Relaxed structures: Mg2Zn3S4Se

In Mg2Zn3S4Se, one S atom in 12 (next to 4 Zn) was replaced by P or Cl. All runs used one cell of 30 atoms, in which the atoms and the lattice relaxed.

Mg2Zn3S4Se (I-4m2), relaxed in r2SCAN+D3(BJ)-ATM:
{"group": "I-4m2", "cell": {"a": 3.9, "c": 27.796}, "sites": [["Mg", "4e", 0, 0, 0.1925], ["S", "4f", 0, 0.5, 0.0466], ["S", "4f", 0, 0.5, 0.6403], ["Se", "2c", 0, 0.5, 0.25], ["Zn", "2a", 0, 0, 0], ["Zn", "4e", 0, 0, 0.4067]]}

P substituting for S (next to 4 Zn) in Mg2Zn3S4Se (I-4m2), 1 in 12, spin-polarized, relaxed in r2SCAN:
30
Lattice="3.9438 3.9445 0 7.8908 -3.9478 0 1.9719 1.9723 -13.7938" pbc="T T T"
Zn 9.826 -1.973 -13.722
Zn 5.954 1.969 -13.722
S 7.933 1.926 -12.509
P 3.944 1.972 -12.509
S 11.791 2.015 -12.509
Zn 11.831 0.035 -11.292
Zn 7.892 3.905 -11.292
Zn 7.89 -0.002 -11.183
S 5.916 3.944 -9.957
S 5.904 -0.001 -9.923
S 9.875 -0.003 -9.923
Mg 1.98 1.963 -8.499
Mg 5.909 1.98 -8.499
Mg 9.862 1.97 -8.483
Se 7.897 -1.975 -6.901
Se 3.944 1.972 -6.896
Se 7.882 1.97 -6.901
Mg 3.947 -0.003 -5.308
Mg 7.89 -0.002 -5.309
Mg 11.833 -0.001 -5.308
S 1.972 -0.001 -3.867
S 5.918 0.002 -3.862
S 9.861 -0.007 -3.862
Zn 5.918 -1.974 -2.574
Zn 1.978 1.966 -2.563
Zn 5.91 1.978 -2.563
S 7.892 -1.988 -1.288
S 3.944 1.972 -1.26
S 7.887 1.984 -1.288
Zn 7.89 -0.002 -0.035

P substituting for S (next to 4 Zn) in Mg2Zn3S4Se (I-4m2), 1 in 12, spin-polarized, relaxed in PBEsol:
30
Lattice="3.9168 3.9192 0 7.8424 -3.928 0 1.9584 1.9596 -13.7712" pbc="T T T"
Zn 9.776 -1.967 -13.703
Zn 5.903 1.955 -13.703
S 7.876 1.915 -12.496
P 3.918 1.958 -12.494
S 11.72 1.992 -12.496
Zn 11.755 0.019 -11.282
Zn 7.841 3.889 -11.282
Zn 7.839 -0.006 -11.183
S 5.877 3.918 -9.962
S 5.869 -0.008 -9.93
S 9.81 -0.003 -9.93
Mg 1.966 1.952 -8.501
Mg 5.871 1.964 -8.501
Mg 9.798 1.954 -8.478
Se 7.85 -1.967 -6.888
Se 3.918 1.958 -6.886
Se 7.829 1.955 -6.888
Mg 3.921 -0.004 -5.288
Mg 7.839 -0.006 -5.287
Mg 11.758 -0.008 -5.288
S 1.96 -0.001 -3.836
S 5.88 0.001 -3.832
S 9.799 -0.012 -3.832
Zn 5.881 -1.965 -2.558
Zn 1.964 1.954 -2.544
Zn 5.873 1.963 -2.544
S 7.841 -1.978 -1.279
S 3.918 1.958 -1.254
S 7.838 1.966 -1.279
Zn 7.839 -0.006 -0.03

P substituting for S (next to 4 Zn) in Mg2Zn3S4Se (I-4m2), 1 in 12, spin-polarized, relaxed in r2SCAN+D3(BJ)-ATM:
30
Lattice="3.928 3.9291 0 7.86 -3.9331 0 1.964 1.9645 -13.735" pbc="T T T"
Zn 9.788 -1.966 -13.664
Zn 5.93 1.961 -13.664
S 7.902 1.917 -12.457
P 3.929 1.964 -12.455
S 11.743 2.007 -12.457
Zn 11.784 0.034 -11.244
Zn 7.862 3.89 -11.244
Zn 7.859 -0.003 -11.135
S 5.88 -0.002 -9.88
S 9.837 -0.003 -9.88
S 5.893 3.928 -9.915
Mg 1.972 1.955 -8.464
Mg 5.885 1.973 -8.464
Mg 9.823 1.962 -8.446
Se 7.867 -1.967 -6.871
Se 3.929 1.964 -6.866
Se 7.851 1.962 -6.871
Mg 3.932 -0.004 -5.285
Mg 7.859 -0.003 -5.285
Mg 11.786 -0.002 -5.285
S 1.965 -0.001 -3.851
S 5.895 0.002 -3.845
S 9.822 -0.007 -3.845
Zn 5.895 -1.967 -2.562
Zn 1.971 1.958 -2.552
Zn 5.886 1.97 -2.552
S 7.861 -1.982 -1.282
S 3.929 1.964 -1.254
S 7.856 1.977 -1.282
Zn 7.859 -0.003 -0.037

P substituting for S (next to 4 Zn) in Mg2Zn3S4Se (I-4m2), 1 in 12, spin-polarized, relaxed in HSE06:
30
Lattice="3.9635 3.9648 0 7.9289 -3.9667 0 1.9818 1.9824 -13.8439" pbc="T T T"
Zn 6.002 1.978 -13.777
Zn 13.818 1.984 -13.777
S 7.978 1.93 -12.546
P 3.964 1.982 -12.545
S 11.842 2.033 -12.546
Zn 11.887 0.056 -11.312
Zn 7.933 3.906 -11.312
Zn 7.928 -0.001 -11.203
S 5.946 3.965 -9.973
S 5.932 0 -9.935
S 9.925 -0.003 -9.935
Mg 1.992 1.972 -8.52
Mg 5.936 1.992 -8.52
Mg 9.91 1.981 -8.501
Se 7.937 -1.983 -6.926
Se 3.964 1.982 -6.92
Se 7.92 1.981 -6.926
Mg 3.966 -0.003 -5.337
Mg 7.928 -0.001 -5.336
Mg 11.89 0 -5.337
S 1.982 0 -3.905
S 5.946 0.005 -3.898
S 9.91 -0.007 -3.898
Zn 5.947 -1.984 -2.602
Zn 1.99 1.973 -2.589
Zn 5.938 1.991 -2.589
S 7.931 -1.999 -1.302
S 3.964 1.982 -1.27
S 7.925 1.996 -1.302
Zn 7.928 -0.001 -0.042

Cl substituting for S (next to 4 Zn) in Mg2Zn3S4Se (I-4m2), 1 in 12, relaxed in r2SCAN:
30
Lattice="3.9615 3.9393 0 7.9272 -3.9434 0 1.9808 1.9696 -14.0034" pbc="T T T"
S 7.941 1.945 -12.715
Cl 3.962 1.969 -12.702
S 11.872 1.989 -12.715
Zn 7.926 -0.003 -11.36
Zn 11.876 0.217 -11.21
Zn 7.937 3.717 -11.21
S 5.964 0.005 -10.052
S 9.888 -0.011 -10.052
S 5.943 3.939 -10.046
Mg 9.908 -1.97 -8.575
Mg 5.944 1.965 -8.575
Mg 9.907 1.967 -8.587
Se 7.923 -1.973 -6.991
Se 3.962 1.969 -6.991
Se 7.928 1.967 -6.991
Mg 3.967 -0.003 -5.39
Mg 7.926 -0.003 -5.385
Mg 11.885 -0.003 -5.39
S 1.981 -0.001 -3.955
S 5.943 0.001 -3.943
S 9.909 -0.006 -3.943
Zn 5.945 -1.972 -2.654
Zn 1.977 1.961 -2.661
Zn 5.948 1.977 -2.661
S 7.934 -1.965 -1.338
S 3.962 1.969 -1.338
S 7.918 1.96 -1.338
Zn 4.116 -0.009 -0.126
Zn 11.735 0.003 -0.126
Zn 7.926 -0.003 -0.025

Cl substituting for S (next to 4 Zn) in Mg2Zn3S4Se (I-4m2), 1 in 12, relaxed in PBEsol:
30
Lattice="3.9368 3.9165 0 7.8741 -3.9169 0 1.9684 1.9582 -13.9867" pbc="T T T"
S 7.89 1.938 -12.703
Cl 3.937 1.958 -12.697
S 11.795 1.977 -12.703
Zn 7.874 0 -11.364
Zn 11.797 0.192 -11.226
Zn 7.888 3.724 -11.226
S 5.928 0.007 -10.064
S 9.82 -0.008 -10.064
S 5.905 3.916 -10.059
Mg 1.973 1.962 -8.575
Mg 5.901 1.954 -8.575
Mg 9.842 1.958 -8.589
Se 7.872 -1.959 -6.984
Se 3.937 1.958 -6.977
Se 7.876 1.958 -6.984
Mg 3.941 -0.003 -5.369
Mg 7.874 0 -5.368
Mg 11.807 0.003 -5.369
S 1.968 0 -3.923
S 5.905 0.002 -3.912
S 9.842 -0.002 -3.912
Zn 5.906 -1.959 -2.636
Zn 1.964 1.95 -2.644
Zn 5.91 1.966 -2.644
S 7.88 -1.948 -1.328
S 7.868 1.947 -1.328
S 3.937 1.958 -1.331
Zn 4.084 -0.008 -0.122
Zn 11.664 0.007 -0.122
Zn 7.874 0 -0.021

Cl substituting for S (next to 4 Zn) in Mg2Zn3S4Se (I-4m2), 1 in 12, relaxed in r2SCAN+D3(BJ)-ATM:
30
Lattice="3.9315 3.9162 0 7.881 -3.9343 0 1.9657 1.9581 -13.94" pbc="T T T"
S 7.886 1.916 -12.679
S 11.796 1.976 -12.679
Cl 3.935 1.955 -12.638
Zn 7.875 -0.012 -11.316
Zn 11.8 0.28 -11.125
Zn 7.882 3.612 -11.125
S 5.928 0.007 -10.014
S 9.822 -0.031 -10.014
S 5.9 3.913 -10.005
Mg 9.841 1.946 -8.564
Mg 9.833 -1.976 -8.542
Mg 5.917 1.951 -8.542
Se 7.867 -1.972 -6.957
Se 7.883 1.948 -6.957
Se 3.935 1.955 -6.973
Mg 3.941 -0.004 -5.37
Mg 7.875 -0.012 -5.36
Mg 11.809 -0.02 -5.37
S 1.969 -0.003 -3.934
S 5.904 -0.006 -3.922
S 9.846 -0.018 -3.922
Zn 5.909 -1.97 -2.638
Zn 1.966 1.952 -2.648
Zn 5.903 1.958 -2.648
S 7.889 -1.971 -1.331
S 7.861 1.947 -1.331
S 3.935 1.955 -1.322
Zn 4.057 -0.012 -0.111
Zn 11.693 -0.012 -0.111
Zn 7.875 -0.012 -0.045
